Relaxed structures from a DFT study of an O vacancy near the interface of SiO2 on Si3N4

They can include metastable forms and reference structures, such as a clean host or a free molecule. Learned potentials proposed many of the starting structures, and made any amorphous part.

A periodic cell (H11N81O75Si97), relaxed in r2SCAN:
264
Lattice="11.3 0 0 0 11.3 0 0.0291 0.0511 25.4063" pbc="T T T"
O 6.284 10.164 0.14
Si 6.854 8.644 0.24
N 1.775 6.477 0.342
Si 3.192 9.745 0.303
O 10.486 10.602 0.316
O 8.986 5.9 0.37
N 10.7 7.874 0.422
Si 9.607 2.267 0.685
O 4.977 5.943 0.792
N 4.167 8.381 0.809
O 11.06 2.961 0.937
N 1.652 9.278 0.87
Si 1.129 2.029 1.063
Si 6.105 4.816 1.082
N 3.752 11.163 1.085
N 8.28 3.113 1.293
Si 3.457 3.844 1.332
Si 5.486 10.931 1.282
Si 9.991 6.628 1.407
N 6.242 1.058 1.621
O 2.532 2.555 1.678
N 5.067 3.532 1.731
N 9.237 0.879 1.822
N 6.609 7.986 1.827
Si 10.596 11.138 1.879
N 11.185 5.52 2.002
Si 1.507 6.145 1.964
Si 7.753 1.611 2.077
N 0.65 0.896 2.221
N 2.699 4.98 2.345
N 7.09 5.3 2.43
Si 5.008 8.433 2.369
Si 1.279 9.203 2.568
Si 5.496 2.176 2.73
Si 8.016 3.91 2.804
N 10.956 9.781 2.85
N 5.18 10.072 2.8
Si 7.373 6.943 2.948
N 9.13 7.125 2.896
H 10.244 9.063 2.937
Si 3.73 11.036 2.882
N 1.451 7.556 3.076
N 7.055 2.563 3.418
Si 10.958 4.63 3.455
H 3.599 6.898 3.456
N 2.355 10.197 3.505
N 4.278 1.284 3.634
N 0.856 3.44 3.745
N 9.471 3.859 3.739
N 4.378 7.497 3.679
Si 0.68 1.71 3.831
Si 2.36 4.261 3.859
H 9.696 1.881 4.09
N 10.435 1.298 4.449
Si 9.635 6.734 4.534
N 11.135 6.008 4.645
N 6.799 7.391 4.579
N 2.388 5.687 4.744
Si 1.313 6.936 4.729
N 1.929 1.152 4.906
N 3.401 3.54 5.009
Si 3.493 1.877 5.106
N 8.418 5.564 5.115
Si 1.862 10.724 5.091
H 7.405 2.465 5.203
Si 5.212 7.218 5.152
Si 9.014 4.032 5.461
N 0.294 10.42 5.668
Si 10.251 0.324 5.779
N 9.242 7.792 5.848
Si 7.761 6.855 5.919
N 8.055 2.713 5.962
Si 3.27 5.005 5.979
N 4.835 5.678 6.022
N 1.809 7.717 6.223
N 3.042 10.148 6.229
N 8.891 10.694 6.275
H 10.826 5.015 6.393
H 5.528 10.691 6.379
N 5.032 8.285 6.547
N 4.147 1.544 6.681
N 10.148 4.315 6.671
Si 3.321 8.529 6.8
Si 9.267 9.094 6.897
Si 4.259 11.137 6.944
N 10.705 0.867 7.315
N 2.23 5.19 7.389
Si 5.77 5.281 7.426
N 6.981 6.563 7.394
Si 0.331 10.651 7.373
Si 7.445 2.497 7.546
N 6.041 3.552 7.635
N 7.667 9.173 7.748
Si 7.95 10.907 7.744
Si 1.779 6.816 7.761
Si 6.298 8.143 7.843
N 6.769 0.878 7.903
N 10.727 9.309 7.962
N 1.608 0.22 8.137
Si 4.645 2.57 8.074
N 0.558 3.166 8.301
Si 10.229 3.808 8.266
N 3.134 7.696 8.331
Si 0.506 1.502 8.412
N 8.898 2.726 8.518
Si 1.922 4.087 8.657
N 4.194 10.846 8.672
N 4.879 5.547 8.842
N 3.244 3.119 8.881
N 0.546 6.985 8.981
Si 5.625 0.381 9.211
N 8.832 11.196 9.203
Si 0.205 8.643 9.324
Si 4.271 7.016 9.444
N 5.587 8.153 9.44
Si 2.58 10.973 9.415
Si 9.388 1.483 9.598
N 10.204 4.847 9.626
H 5.237 4.98 9.602
N 5.078 1.873 9.689
N 1.68 9.565 9.868
N 11.068 1.26 9.983
H 9.287 5.063 9.992
N 1.666 4.843 10.2
Si 0.204 5.77 10.247
N 6.421 10.671 10.29
Si 3.559 2.317 10.407
N 2.41 1.012 10.643
Si 7.971 11.239 10.662
H 8.897 7.078 10.807
Si 5.883 9.125 10.821
N 10.875 8.767 10.923
N 8.412 1.606 11.015
N 3.853 6.475 11.039
Si 0.693 0.882 11.362
Si 2.899 5.02 11.385
Si 1.18 9.234 11.48
N 3.66 3.47 11.721
Si 9.889 7.607 11.771
O 7.121 8.687 11.784
N 11.117 6.327 11.877
N 4.522 9.131 11.908
H 9.706 10.225 11.944
N 8.848 10.746 12.168
Si 3.782 7.62 12.325
N 1 10.71 12.28
N 2.05 8.027 12.39
Si 9.15 1.258 12.494
N 10.839 1.637 12.598
O 2.19 5.43 12.803
Si 1.13 6.659 12.945
O 5.647 4.667 12.967
Si 7.741 9.617 13.026
N 6.308 10.911 13.004
Si 4.582 3.444 13.238
N 9.257 8.325 13.161
Si 4.75 10.208 13.28
O 3.399 11.133 13.436
O 5.474 2.12 13.467
O 8.118 1.579 13.698
N 4.657 7.01 13.759
Si 1.835 10.777 13.77
Si 6.581 1.03 13.909
Si 5.981 5.886 13.98
Si 0.189 1.907 14.146
O 7.436 6.633 14.058
O 1.22 3.136 14.237
O 0.798 6.967 14.51
O 1.057 0.616 14.577
O 3.674 3.63 14.61
Si 8.449 7.859 14.556
N 7.584 9.344 14.743
O 1.662 9.48 14.688
N 4.868 9.523 14.88
O 10.318 2.139 15.211
Si 4.526 7.902 15.243
O 6.413 0.488 15.444
Si 2.313 3.271 15.447
O 6.059 5.089 15.408
Si 1.556 8.069 15.454
Si 6.305 10.145 15.633
O 3.056 7.601 15.831
O 9.321 7.664 15.894
O 2.459 1.854 16.278
O 5.636 7.397 16.343
O 1.649 4.37 16.494
Si 6.334 5.97 16.738
Si 10.308 1.952 16.812
O 10.559 5.699 16.857
O 0.834 8.272 16.875
O 0.118 0.869 17.247
O 8.791 1.591 17.157
Si 9.377 6.737 17.21
O 6.135 9.953 17.249
O 7.869 6.104 17.256
Si 1.726 0.87 17.401
Si 0.316 4.626 17.434
O 2.032 10.557 17.539
O 10.75 3.283 17.581
O 5.534 5.208 17.88
Si 1.242 9.242 18.12
O 4.694 2.831 18.395
Si 8.001 1.795 18.541
O 7.3 3.256 18.616
O 9.707 7.481 18.633
Si 5.845 10.78 18.612
O 6.871 0.696 18.678
O 4.402 0.196 18.767
O 2.27 1.584 18.759
Si 5.829 3.923 18.793
O 11.116 9.692 18.754
O 0.662 5.104 18.925
Si 3.842 1.669 19.147
O 2.1 8.358 19.206
Si 9.993 8.816 19.533
O 9.083 1.489 19.696
O 8.565 9.539 19.754
O 6.039 9.848 19.932
O 3.839 6.52 20.23
O 5.754 4.564 20.269
Si 0.756 4.963 20.53
Si 2.518 7.444 20.498
O 3.945 2.117 20.696
O 1.844 3.79 20.764
Si 7.382 9.83 20.842
O 1.325 6.428 20.981
Si 4.839 5.586 21.127
O 10.6 8.716 21.052
Si 8.985 0.981 21.229
O 10.652 4.54 21.29
Si 3.142 3.229 21.546
O 7.684 11.314 21.475
O 10.255 0.052 21.591
O 2.905 8.443 21.727
O 8.957 2.397 22.023
O 3.981 4.536 22.026
O 5.785 6.534 22.003
O 7.274 8.708 22.008
Si 10.841 9.941 22.12
O 1.121 10.247 22.343
Si 10.032 3.543 22.456
O 2.658 2.433 22.842
Si 6.808 7.411 22.883
O 11.271 2.667 22.995
Si 2.189 9.198 22.954
O 8.089 6.496 23.289
O 10.126 9.464 23.488
Si 1.39 2.922 23.684
O 9.312 4.32 23.691
O 1.431 4.607 23.749
O 1.266 8.144 23.783
O 3.655 6.554 24.002
O 3.207 9.835 24.058
Si 8.317 5.361 24.437
N 6.096 7.801 24.393
Si 2.519 5.506 24.574
H 9.51 1.832 24.721
O 1.473 1.866 24.914
O 6.898 4.774 25.017
Si 4.684 7.182 25.128
Si 9.946 9.28 25.078
O 3.339 4.247 25.189
O 8.425 8.902 25.345
Si 1.056 7.996 25.374

A periodic cell (H22N162O149Si194, charge +2), relaxed in HSE06:
527
Lattice="11.3 11.3 0 -11.3 11.3 0 0.0291 0.0511 25.4063" pbc="T T T"
O -5.001 10.146 0.137
O 6.299 10.151 0.143
Si -4.434 8.627 0.243
Si 6.864 8.631 0.231
N 1.784 6.471 0.35
Si -8.085 9.729 0.299
Si 3.217 9.733 0.319
O 10.492 10.588 0.318
O -2.282 5.894 0.362
O -0.8 10.594 0.35
O -2.264 17.172 0.353
N 1.798 17.778 0.351
N -0.583 19.172 0.428
N -0.582 7.879 0.454
Si -1.67 2.261 0.699
Si -1.662 13.556 0.705
O 5.01 5.916 0.771
N -7.108 8.37 0.809
N 4.193 8.365 0.808
O 4.998 17.222 0.797
O -0.219 2.956 0.947
N 1.68 9.271 0.893
N 1.676 20.569 0.872
O -0.219 14.259 0.969
Si 1.153 2.036 1.068
N -7.525 11.147 1.082
N 3.779 11.147 1.105
Si 1.154 13.339 1.07
Si -5.157 16.093 1.059
Si 6.132 16.1 1.089
N -2.999 3.103 1.311
Si 3.484 3.843 1.332
Si -5.794 10.912 1.281
Si 5.512 10.913 1.293
N -3.006 14.393 1.289
Si 3.486 15.14 1.335
Si -1.293 6.62 1.413
Si -1.282 17.914 1.4
N -5.031 12.335 1.626
N 6.271 12.338 1.64
O 2.551 2.561 1.697
O 2.557 13.854 1.69
N -6.204 14.817 1.715
N 5.093 14.816 1.737
N -4.678 7.97 1.831
N 6.628 7.966 1.817
N 9.265 12.177 1.829
Si -0.674 11.138 1.903
Si 10.619 11.132 1.874
N -2.029 12.183 1.85
N -0.098 5.518 2.018
Si 1.522 6.139 1.973
N -0.085 16.817 2.007
Si 1.533 17.442 1.971
Si -3.525 12.898 2.08
Si 7.779 12.902 2.09
N 0.674 0.89 2.216
N 0.683 12.195 2.23
N 2.724 4.98 2.345
N 2.726 16.276 2.348
N -4.189 5.29 2.439
Si -6.273 8.422 2.37
Si 5.034 8.416 2.364
N -4.183 16.585 2.413
Si 1.306 9.201 2.586
Si 1.3 20.498 2.565
Si -5.781 13.462 2.717
Si 5.522 13.46 2.736
Si -3.268 3.901 2.817
N -6.105 10.061 2.8
N 5.206 10.051 2.808
Si -3.264 15.197 2.794
N -0.32 21.077 2.848
N -2.155 7.12 2.9
H -1.023 9.064 2.946
N -0.312 9.785 2.88
Si -7.551 11.027 2.874
Si 3.761 11.019 2.896
Si -3.904 18.224 2.933
N -2.149 18.408 2.886
H -1.03 20.358 2.923
Si -3.911 6.932 2.954
N 1.47 7.551 3.084
N 1.477 18.852 3.081
H 3.624 6.876 3.446
N -4.226 13.853 3.413
N 7.078 13.851 3.43
Si -0.327 4.629 3.468
N -8.926 10.193 3.504
N 2.385 10.187 3.532
Si -0.317 15.923 3.452
H 3.627 18.181 3.461
N -7 12.575 3.627
N 0.868 3.434 3.746
N -6.903 7.49 3.685
N 4.395 7.483 3.673
N 4.311 12.565 3.651
N 0.88 14.733 3.748
N -1.807 15.151 3.73
Si 0.698 1.703 3.82
N -1.815 3.861 3.76
Si 2.372 4.247 3.845
Si 0.713 13.006 3.834
Si 2.384 15.544 3.851
H -1.574 1.911 4.098
H -1.572 13.162 4.094
N -0.848 1.303 4.442
Si -1.656 6.73 4.531
N -0.826 12.601 4.472
Si -1.646 18.023 4.519
N -4.484 7.398 4.584
N 6.817 7.372 4.564
N -0.142 17.301 4.643
N 2.396 5.67 4.738
N -0.152 6.009 4.656
Si 1.331 6.925 4.722
N 2.407 16.966 4.743
Si 1.339 18.22 4.719
N -9.353 12.448 4.897
N 1.958 12.451 4.918
N 3.419 3.532 4.996
N 3.433 14.827 5.001
N -2.879 5.573 5.109
Si 5.234 7.201 5.135
Si -9.428 10.724 5.081
Si 1.891 10.729 5.107
Si -7.79 13.169 5.087
Si 3.525 13.164 5.113
N -2.858 16.856 5.108
Si -6.067 7.213 5.152
H -3.883 13.771 5.175
H 7.418 13.779 5.207
Si -2.266 15.321 5.441
Si -2.281 4.047 5.472
N 0.328 10.432 5.705
N 0.305 21.73 5.666
Si -1.009 11.626 5.797
Si 10.266 11.628 5.765
N -2.047 19.088 5.831
Si -3.526 6.862 5.922
N -2.04 7.787 5.856
N -3.246 14.017 5.946
Si -3.519 18.148 5.901
Si 3.293 4.993 5.957
N 4.851 5.672 6.015
N 8.051 14.037 5.976
Si 3.305 16.287 5.963
N 4.86 16.973 6.025
N 1.85 7.706 6.214
N -8.26 10.139 6.23
N 1.848 18.99 6.217
N 3.056 10.157 6.267
N -2.373 10.689 6.275
N 8.907 10.696 6.264
H -0.445 16.295 6.342
H -0.492 5.064 6.389
H -5.774 10.681 6.397
N 5.053 8.275 6.533
H 5.538 10.665 6.477
N -6.253 8.283 6.552
N -1.116 15.596 6.638
N -1.163 4.367 6.689
N -7.146 12.84 6.675
N 4.161 12.838 6.709
Si -7.964 8.523 6.792
Si 3.348 8.53 6.783
Si -2.006 9.09 6.898
Si -7.053 11.134 6.937
Si -2.014 20.395 6.872
Si 4.261 11.14 7.001
N -0.592 0.873 7.31
N 2.275 5.187 7.382
N -4.31 6.562 7.399
Si 0.358 10.652 7.404
N -0.579 12.155 7.358
N 2.286 16.458 7.388
Si -5.518 16.582 7.414
Si 5.78 16.578 7.432
N -4.304 17.86 7.379
Si 0.335 21.959 7.368
Si -3.852 13.804 7.524
Si 7.454 13.812 7.559
N -5.257 14.853 7.635
Si 1.829 6.807 7.74
N -3.624 9.172 7.73
N 7.686 9.174 7.729
Si -3.35 10.9 7.704
Si 7.971 10.909 7.732
N 6.039 14.847 7.672
Si 1.827 18.086 7.739
Si -4.991 8.139 7.833
Si 6.325 8.142 7.804
N -4.524 12.176 7.897
N 6.789 12.187 7.93
N -0.551 20.598 7.943
N -0.539 9.3 7.979
N -9.689 11.533 8.128
Si 4.656 13.847 8.112
Si -6.653 13.867 8.06
N 1.622 11.514 8.2
Si -1.054 15.109 8.232
N 0.556 3.19 8.286
Si -1.072 3.845 8.27
N 3.16 7.717 8.325
N 0.571 14.461 8.305
N 3.158 18.99 8.327
Si 0.515 1.521 8.392
Si 0.526 12.801 8.449
N -2.386 2.752 8.52
N -2.388 14.033 8.483
Si 1.933 4.087 8.635
Si 1.95 15.362 8.647
N -7.117 10.841 8.665
N 4.208 10.855 8.737
N 4.903 5.553 8.843
N 3.227 14.346 8.917
N -8.056 14.41 8.875
N 4.892 16.838 8.855
N 0.583 18.259 8.942
N 0.597 6.967 8.966
N -2.455 11.174 9.164
N 8.879 11.181 9.167
Si -5.696 11.684 9.177
Si 5.665 11.687 9.242
Si 0.253 8.612 9.312
Si 0.24 19.916 9.282
Si 4.298 7.028 9.415
N 5.629 8.147 9.43
Si -8.727 10.983 9.408
Si 4.287 18.313 9.433
N -5.691 8.147 9.456
Si 2.597 10.981 9.478
Si -1.892 12.769 9.526
N -1.105 4.915 9.628
Si 9.414 12.776 9.555
N -1.082 16.162 9.587
H -6.013 16.301 9.599
H 5.28 16.29 9.612
N -6.228 13.169 9.677
N 5.079 13.157 9.744
N 1.69 20.859 9.85
N 1.719 9.559 9.929
N -0.212 1.28 9.958
N -0.237 12.56 10.006
H -1.973 16.257 10.048
H -1.903 4.779 10.231
N 1.689 4.849 10.181
Si 0.235 5.776 10.235
N 1.703 16.14 10.178
Si 0.242 17.051 10.198
N -4.908 10.674 10.274
N 6.492 10.659 10.292
Si -7.749 13.608 10.395
Si 3.544 13.583 10.455
Si -3.371 11.272 10.562
Si 8.078 11.205 10.659
N -8.891 12.301 10.655
Si -5.458 9.147 10.814
Si 5.934 9.133 10.77
N 2.39 12.244 10.782
N -0.387 8.699 10.892
N -2.953 12.926 10.904
N -0.387 19.994 10.882
N 3.856 6.519 11.016
N 8.45 12.895 10.964
N 3.87 17.792 11.036
H -2.497 18.355 11
Si 0.665 0.875 11.35
Si 2.936 5.03 11.327
Si 0.586 12.139 11.445
Si 2.928 16.328 11.357
H -2.522 7.19 11.456
Si 1.193 9.228 11.504
Si 1.186 20.522 11.45
N -7.635 14.786 11.695
N 3.685 14.791 11.713
Si -1.327 18.853 11.736
N -0.139 17.571 11.841
N -0.106 6.295 11.905
Si -1.22 7.648 11.933
O 7.075 8.738 11.904
O -4.253 8.786 11.904
N -6.826 9.187 11.904
N 4.5 9.163 11.873
H -1.847 10.179 11.951
N -2.642 10.791 12.142
N 8.809 10.779 12.189
Si -7.511 7.639 12.31
Si 3.74 7.624 12.315
N -10.346 10.689 12.255
N 0.684 10.611 12.384
Si -2.283 12.621 12.402
N 2.058 19.32 12.395
N 2.044 8.042 12.477
Si 9.14 12.504 12.454
N -0.475 1.638 12.573
N -0.615 12.953 12.569
O 2.301 5.44 12.781
O 2.226 16.712 12.792
O -5.737 16.073 12.943
Si 1.158 17.927 12.924
Si 1.192 6.594 12.986
Si 7.655 9.863 12.983
Si -3.943 9.956 13.005
N 6.255 11.043 12.991
N -5.218 11.108 12.997
O 5.63 16.039 13.003
Si 4.988 10.021 13.229
Si 4.542 14.815 13.249
Si -6.696 10.257 13.299
Si -6.811 14.86 13.253
N -1.791 19.538 13.258
N -1.356 8.584 13.439
O -8.036 11.127 13.518
O 5.438 13.497 13.516
H -1.118 20.246 13.539
O -3.296 12.96 13.62
O 8.103 12.961 13.644
O -5.913 13.572 13.579
N -6.533 7.085 13.714
N 4.654 7.109 13.753
Si -0.144 9.95 13.807
Si -9.607 10.765 13.781
Si -5.144 6.03 13.875
O -3.667 6.896 13.85
Si 6.586 12.461 13.915
Si -5.316 17.278 13.93
O -3.86 18.044 13.901
Si -4.826 12.481 13.952
Si 0.131 1.924 14.126
O 1.183 3.134 14.211
Si -0.196 12.843 14.215
O 1.311 13.422 14.252
Si -2.705 8.099 14.531
O 3.498 14.825 14.548
O 0.799 18.213 14.488
Si -2.879 19.195 14.543
O 3.588 3.755 14.623
O 0.855 6.749 14.569
N -3.677 9.524 14.636
O -0.651 11.281 14.57
O -10.357 11.906 14.595
N 7.584 9.412 14.665
O 1.473 20.751 14.662
O 0.98 9.338 14.775
N 4.838 9.63 14.843
N -6.403 9.565 14.871
O -1.036 2.176 15.19
Si -6.74 7.928 15.208
Si 4.465 7.971 15.232
O -4.898 5.257 15.278
O -1.047 13.696 15.273
O -5.162 16.501 15.342
Si 2.237 3.31 15.444
O 6.448 11.857 15.427
Si 2.242 14.168 15.381
Si 1.532 19.338 15.424
Si 1.378 7.968 15.523
O -4.915 11.864 15.453
Si -4.997 10.227 15.641
Si 6.332 10.238 15.626
O 2.969 7.85 15.739
O 3.065 18.936 15.706
O -2.073 18.972 15.909
O -2.08 7.822 15.983
O -8.881 13.185 16.242
O -5.67 7.415 16.328
O 5.548 7.435 16.33
O 2.638 12.856 16.286
O 1.374 15.257 16.297
O 1.54 4.383 16.489
Si -4.919 6.01 16.702
Si -5.008 17.309 16.731
Si -1.046 1.987 16.791
Si -1.043 13.253 16.838
O -0.816 16.927 16.824
O -0.811 5.778 16.851
O 0.868 19.515 16.869
O 0.827 8.063 17.024
O 0.185 12.234 17.095
O 8.763 12.846 17.144
O 0.093 0.952 17.249
O -5.113 9.982 17.236
O 6.125 9.976 17.204
O -2.512 12.725 17.172
Si -1.954 18.012 17.217
Si -1.964 6.822 17.267
O -3.496 17.46 17.289
Si 0.214 4.665 17.433
O -3.463 6.202 17.367
Si 1.758 12.046 17.422
Si -9.603 12.193 17.368
Si 0.205 15.783 17.374
O -0.699 3.353 17.539
O 1.982 10.434 17.547
O -9.328 10.57 17.464
O 5.5 16.381 17.638
O -0.759 14.544 17.734
O -5.82 16.447 17.779
Si 1.238 20.542 18.088
Si 1.227 9.137 18.193
O -6.599 14.087 18.379
O 4.645 14.102 18.381
Si -3.306 13.061 18.539
Si 7.982 13.08 18.53
O -3.997 14.533 18.517
Si -5.455 10.769 18.63
Si 5.836 10.767 18.611
O 7.261 14.527 18.555
O -1.575 18.746 18.62
O -1.61 7.504 18.696
O -6.915 11.45 18.736
O 4.39 11.463 18.749
O -4.47 12.009 18.721
O 6.858 11.975 18.666
O -9.022 12.864 18.722
Si -5.469 15.193 18.733
Si 5.794 15.204 18.694
O -0.201 20.959 18.707
O -0.184 9.665 18.786
O 2.245 12.8 18.771
O 0.747 16.297 18.792
O 0.589 5.093 18.926
Si -7.459 12.93 19.127
Si 3.821 12.933 19.148
O 2.13 19.71 19.175
O 2.121 8.327 19.275
Si -1.302 20.091 19.524
Si -1.32 8.833 19.595
O 8.561 9.489 19.732
O -2.243 12.779 19.707
O 9.052 12.796 19.694
O -2.735 9.57 19.786
O -5.255 9.833 19.936
O 6.047 9.809 19.895
O 5.757 15.963 20.108
O -5.51 15.877 20.186
O 3.853 17.863 20.195
O 3.866 6.508 20.256
Si 0.789 16.225 20.419
Si 0.75 4.932 20.527
Si 2.516 18.759 20.452
Si 2.539 7.404 20.556
O 1.861 3.775 20.721
O -7.367 13.368 20.673
O 3.948 13.378 20.689
O 1.895 15.089 20.714
Si 7.384 9.797 20.823
O 1.314 17.716 20.827
Si -3.924 9.839 20.872
O 1.339 6.384 20.987
O -0.687 20.015 21.034
Si 4.88 5.55 21.107
O -0.707 8.724 21.097
Si 4.865 16.917 21.058
Si -2.318 12.281 21.246
Si 8.98 12.263 21.221
O -0.608 15.806 21.194
O -0.639 4.503 21.295
O 7.684 11.282 21.443
Si 3.145 3.197 21.516
O -3.625 11.323 21.5
Si 3.176 14.53 21.521
O -1.051 11.349 21.607
O 10.249 11.33 21.566
O 2.865 19.722 21.715
O 2.907 8.413 21.773
O 4.05 15.826 21.941
O 4.03 4.475 21.972
O -5.486 6.532 21.962
O 5.828 6.473 22.002
O -4.025 8.709 22.021
O 7.259 8.68 21.982
O -2.312 13.705 22.016
O 8.97 13.666 22.031
Si -0.457 21.232 22.117
Si -0.453 9.953 22.158
O 1.119 21.539 22.346
O 1.132 10.244 22.353
Si -1.226 14.855 22.407
Si -1.262 3.518 22.467
O -8.648 13.724 22.817
O 2.693 13.772 22.837
Si -4.482 7.395 22.879
Si 6.821 7.387 22.878
O -0.019 2.662 23.018
Si -9.115 9.187 22.956
Si 2.194 9.199 22.982
O 0.015 13.996 22.962
O -3.205 6.478 23.284
O -3.183 17.807 23.291
O -1.16 9.483 23.524
O -1.168 20.757 23.483
O -1.943 15.649 23.629
Si 1.408 2.926 23.686
O -1.989 4.306 23.684
O 1.457 4.605 23.742
Si 1.421 14.253 23.677
O 1.463 15.93 23.741
O 1.265 8.157 23.811
O 1.269 19.436 23.79
O 3.665 6.54 24.009
O 3.68 17.843 24.011
O -8.087 9.815 24.053
O 3.214 9.838 24.077
Si -2.966 5.353 24.438
N -5.185 7.78 24.395
N 6.106 7.791 24.381
Si -2.94 16.656 24.416
Si 2.529 5.5 24.584
Si 2.542 16.809 24.587
H -1.738 13.127 24.736
H 9.528 13.132 24.735
O 1.51 1.886 24.923
O 1.489 13.208 24.915
O -4.375 4.763 25.03
O -4.353 16.061 25
Si -6.591 7.163 25.137
Si 4.704 7.164 25.126
Si -1.342 9.278 25.11
Si -1.345 20.569 25.075
O 3.342 4.238 25.193
O 3.348 15.54 25.196
O 8.437 8.886 25.339
Si 1.071 7.996 25.4
O -2.859 8.889 25.366
Si 1.072 19.291 25.381
